Relaxed point defects in AgHg2InS4 (Cm)

Each is one defect in a periodic cell, named by the atoms that it adds and removes. Nearby atoms may have rearranged, and its site needn't be the most stable one. Unless it was free, the lattice is the bulk crystal's, which may come from another functional.

Cr in place of one In atom (Ag6CrHg12In5S24, atomic moments summing to 2.6 μB), relaxed in r2SCAN+rVV10:
48
Lattice="4.3053 -6.1833 6.4203 4.3053 6.1833 6.4203 -10.8167 -6.1833 6.3277" pbc="T T T"
In -1.603 -2.073 2.958
S -1.487 -0.006 4.427
S -1.587 -4.133 4.472
S -5.483 -4.134 5.219
S 2.144 -2.081 5.223
S 2.15 2.073 5.22
Hg 0.72 -4.111 5.624
Hg 0.805 -0.001 5.673
Ag -3.159 0.005 6.39
Ag -3.296 -4.225 6.457
S -2.966 -2.089 7.747
S 4.563 -4.098 7.782
S 4.564 -0.008 7.812
S 4.541 4.082 7.773
S -3.156 -6.166 8.038
S -6.978 -6.218 8.274
S 0.498 -4.111 8.272
S 0.494 0.004 8.288
Hg -8.472 -8.19 9.065
Hg -0.865 -6.164 9.149
Hg -8.442 -4.201 9.065
Hg -0.874 -2.057 9.173
Hg -0.879 2.059 9.181
In -4.829 -2.103 9.323
Cr -4.919 -6.169 9.418
In 2.719 -4.121 9.385
In 2.718 -0.007 9.396
S -4.745 -8.113 10.72
S -4.703 -4.235 10.739
S -4.817 0.004 10.783
S 2.726 -2.059 10.896
S -1.076 -6.188 11.637
S -1.143 -2.045 11.634
S 6.403 -0.002 11.669
Hg -2.519 -8.208 12.04
Hg -2.488 -4.144 12.057
Hg 5.032 -2.078 12.052
Hg -2.584 -0.013 12.064
Ag -6.394 -8.232 12.663
Ag -6.385 -4.156 12.657
Ag -6.487 -0.004 12.749
Ag 1.029 -1.933 12.897
S 1.335 -4.086 14.169
S -2.765 -8.265 14.673
S -2.774 -4.117 14.676
S 4.782 -2.063 14.698
Hg -4.131 -6.19 15.529
In -0.533 -4.076 15.739

Cr in place of one In atom (Ag6CrHg12In5S24, charge +2, atomic moments summing to 1 μB), loosely relaxed in r2SCAN+rVV10:
48
Lattice="4.3053 -6.1833 6.4203 4.3053 6.1833 6.4203 -10.8167 -6.1833 6.3277" pbc="T T T"
Ag -0.03 -0.002 0.06
In -1.575 -2.069 2.955
S -1.487 -0.003 4.43
S -1.596 -4.13 4.47
S -5.47 -4.126 5.229
S 2.162 -2.082 5.246
S 2.162 2.077 5.25
Hg 0.712 -4.123 5.569
Hg 0.805 -0.002 5.665
Ag -3.155 0.006 6.413
Ag -3.279 -4.232 6.497
S 4.621 -4.106 7.787
S -2.956 -2.096 7.752
S 4.585 -0.005 7.825
S 4.621 4.103 7.787
S -3.211 -6.175 8.072
S 0.507 -4.122 8.244
S 0.484 0 8.281
S -6.791 -6.183 8.365
Hg -8.4 -8.222 9.106
Hg -8.402 -4.142 9.112
Hg -0.667 -6.174 9.238
Hg -0.822 -2.07 9.175
Hg -0.819 2.071 9.181
In -4.867 -2.091 9.279
Cr -4.889 -6.184 9.434
In 2.732 -4.122 9.379
In 2.706 -0.007 9.393
S -4.797 -8.105 10.685
S -4.804 -4.262 10.687
S -4.864 0.003 10.776
S 2.707 -2.059 10.896
S -1.163 -2.076 11.645
S -1.105 -6.191 11.662
S 6.417 -0.005 11.658
Hg -2.539 -0.011 11.772
Hg -2.549 -8.225 11.965
Hg -2.55 -4.159 11.966
Hg 5.014 -2.067 12.001
Ag -6.412 -8.226 12.719
Ag -6.41 -4.149 12.727
Ag 1.02 -1.939 12.925
S 1.353 -4.08 14.174
S -2.787 -8.263 14.618
S -2.789 -4.109 14.617
S 4.808 -2.059 14.67
Hg -4.077 -6.185 15.525
In -0.562 -4.093 15.694

Na in place of one Hg atom (Ag6Hg11In6NaS24, charge -1), relaxed in r2SCAN+rVV10:
48
Lattice="4.3053 -6.1833 6.4203 4.3053 6.1833 6.4203 -10.8167 -6.1833 6.3277" pbc="T T T"
In -1.608 -2.047 2.911
S -1.658 0.001 4.323
S -1.503 -4.088 4.436
S -5.451 -4.106 5.234
S 2.152 -2.004 5.275
S 2.149 2.012 5.277
Hg 0.819 -4.037 5.603
Na 0.551 0.002 5.754
Ag -3.202 -0.001 6.345
Ag -3.194 -4.107 6.358
S -2.972 -6.183 7.745
S 4.593 -4.122 7.794
S -2.975 -2.049 7.775
S 4.587 0.001 7.841
S 4.598 4.114 7.799
S -7.069 -6.175 8.23
S 0.459 -4.091 8.245
S 0.516 0.008 8.405
Hg -0.837 -6.177 9.136
Hg -8.477 -8.208 9.179
Hg -8.487 -4.142 9.181
Hg -0.857 -2.022 9.181
Hg -0.852 2.043 9.185
In -4.839 -6.184 9.299
In 2.694 -4.138 9.328
In -4.852 -2.061 9.318
In 2.737 0 9.435
S -4.784 -8.237 10.79
S -4.782 -4.129 10.788
S -4.794 0 10.806
S 2.792 -2.095 10.856
S -1.143 -6.181 11.604
S -1.149 -2.072 11.651
S 6.394 -0.003 11.69
Hg -2.535 -8.229 12.043
Hg -2.534 -4.134 12.043
Hg 5.106 -2.146 12.022
Hg -2.521 0.004 12.037
Ag -6.463 -8.232 12.748
Ag -6.462 -4.134 12.74
Ag -6.495 -0.008 12.742
Ag 1.1 -2.078 12.784
S 1.333 -4.137 14.198
S -2.775 -8.249 14.664
S -2.772 -4.11 14.665
S 4.767 -2.08 14.664
Hg -4.128 -6.176 15.557
In -0.545 -4.124 15.739

Na in place of one Hg atom (Ag6Hg11In6NaS24, charge +1), loosely relaxed in r2SCAN+rVV10:
48
Lattice="4.3053 -6.1833 6.4203 4.3053 6.1833 6.4203 -10.8167 -6.1833 6.3277" pbc="T T T"
Hg 1.896 1.925 2.866
In -1.554 -2.125 2.957
S -1.608 -4.215 4.438
S -1.327 -0.162 4.551
S -5.579 -3.783 4.902
Hg 0.737 -4.078 5.221
S 2.309 -2.171 5.198
S 2.234 2.069 5.278
Hg 0.985 -0.063 5.683
Ag -3.535 -4.105 6.272
S -3.154 -1.888 7.568
S 4.234 -4.177 7.832
S 4.628 -0.043 7.794
S 4.628 4.057 7.817
S -2.933 -5.889 7.86
S -7.145 -6.017 8.21
S 0.581 -0.355 8.274
Hg -0.613 1.759 8.795
Hg -8.323 -8.193 9.016
S 0.087 -4.538 9.121
In -4.888 -5.897 9.237
Hg -1.314 -2.109 9.18
Na -1.925 -7.787 9.439
In -4.826 -1.982 9.357
In 2.794 -0.132 9.403
In 2.542 -4.241 9.651
S -4.71 -8.131 10.655
S -0.646 -5.647 10.74
S -4.732 0.09 10.809
S -4.604 -3.988 10.86
S 2.888 -2.103 10.956
S -1.062 -1.826 11.618
S 6.447 0.043 11.741
Hg -2.174 -4.095 12.034
Hg -2.358 0.243 12.049
Hg 5.123 -2.057 12.272
Hg -3.004 -8.541 12.517
Ag 1.031 -5.917 12.634
Ag -6.221 -8.32 12.724
Ag -6.322 -4.182 12.691
Ag -6.382 -0.1 12.726
Ag 1.171 -1.647 12.783
S 1.403 -3.907 14.113
S -2.668 -4.147 14.548
S 4.831 -2.118 14.783
S -2.864 -8.267 14.91
Hg -4.151 -6.059 15.601
In -0.447 -4.117 15.69

Na in place of one Hg atom (Ag6Hg11In6NaS24, atomic moments summing to 0.8 μB), relaxed in r2SCAN+rVV10:
48
Lattice="4.3053 -6.1833 6.4203 4.3053 6.1833 6.4203 -10.8167 -6.1833 6.3277" pbc="T T T"
Ag -0.006 -0.001 0.035
In -1.636 -2.047 2.914
S -1.652 0 4.319
S -1.513 -4.086 4.431
S -5.445 -4.107 5.234
S 2.16 -2.033 5.253
S 2.162 2.027 5.255
Hg 0.793 -4.046 5.604
Na 0.563 -0.002 5.742
Ag -3.193 -4.1 6.383
Ag -3.198 0 6.357
Ag 4.315 -2.014 6.462
Ag 4.319 2.023 6.464
S -2.983 -6.182 7.741
S 4.583 -4.106 7.78
S -2.973 -2.042 7.775
S 4.587 4.109 7.786
S 4.619 0.003 7.865
S -7.08 -6.177 8.218
S 0.445 -4.087 8.233
S 0.522 0.005 8.387
Hg -0.836 -6.177 9.13
Hg -8.44 -8.217 9.156
Hg -8.447 -4.134 9.157
Hg -0.847 -2.013 9.191
Hg -0.842 2.031 9.191
In -4.852 -6.182 9.308
In 2.667 -4.14 9.331
In -4.852 -2.062 9.33
In 2.726 -0.002 9.443
S -4.8 -8.233 10.801
S -4.8 -4.129 10.802
S -4.806 0.001 10.816
S 2.79 -2.098 10.851
S -1.133 -6.182 11.596
S -1.141 -2.075 11.654
S 6.395 -0.004 11.686
Hg -2.529 -8.226 12.014
Hg -2.53 -4.139 12.015
Hg 5.094 -2.144 12.024
Hg -2.514 0.001 12.017
Ag 1.108 -2.08 12.806
S 1.335 -4.14 14.196
S -2.767 -8.249 14.645
S -2.764 -4.108 14.646
S 4.752 -2.085 14.653
Hg -4.038 -6.175 15.569
In -0.544 -4.121 15.75
